Relaxed surfaces of AsSi3Hf4Te4 (P-42m)

Miller indices refer to the conventional cell with roughly a = 5.2 Å, c = 9.5 Å. A slab's termination, or an adsorbate's site, needn't be the most stable one. Unless it was free, the lattice is the bulk crystal's, which may come from another functional.

A (001) slab (2 As, 8 Hf, 6 Si and 8 Te atoms), relaxed in PBEsol:
24
Lattice="5.1707 0 0 0 5.1707 0 0 0 31.5889" pbc="T T F"
Te 1.286 1.286 7.485
Te 3.885 3.885 7.485
Hf 3.861 1.31 8.856
Hf 1.31 3.861 8.856
As 0 0 10.917
Si 2.585 0 10.916
Si 0 2.585 10.916
Si 2.585 2.585 10.917
Hf 1.308 1.308 12.982
Hf 3.863 3.863 12.982
Te 3.883 1.288 14.331
Te 1.288 3.883 14.331
Te 1.288 1.288 17.258
Te 3.883 3.883 17.258
Hf 3.863 1.308 18.607
Hf 1.308 3.863 18.607
As 0 0 20.672
Si 2.585 0 20.673
Si 0 2.585 20.673
Si 2.585 2.585 20.672
Hf 1.31 1.31 22.733
Hf 3.861 3.861 22.733
Te 3.885 1.286 24.103
Te 1.286 3.885 24.103
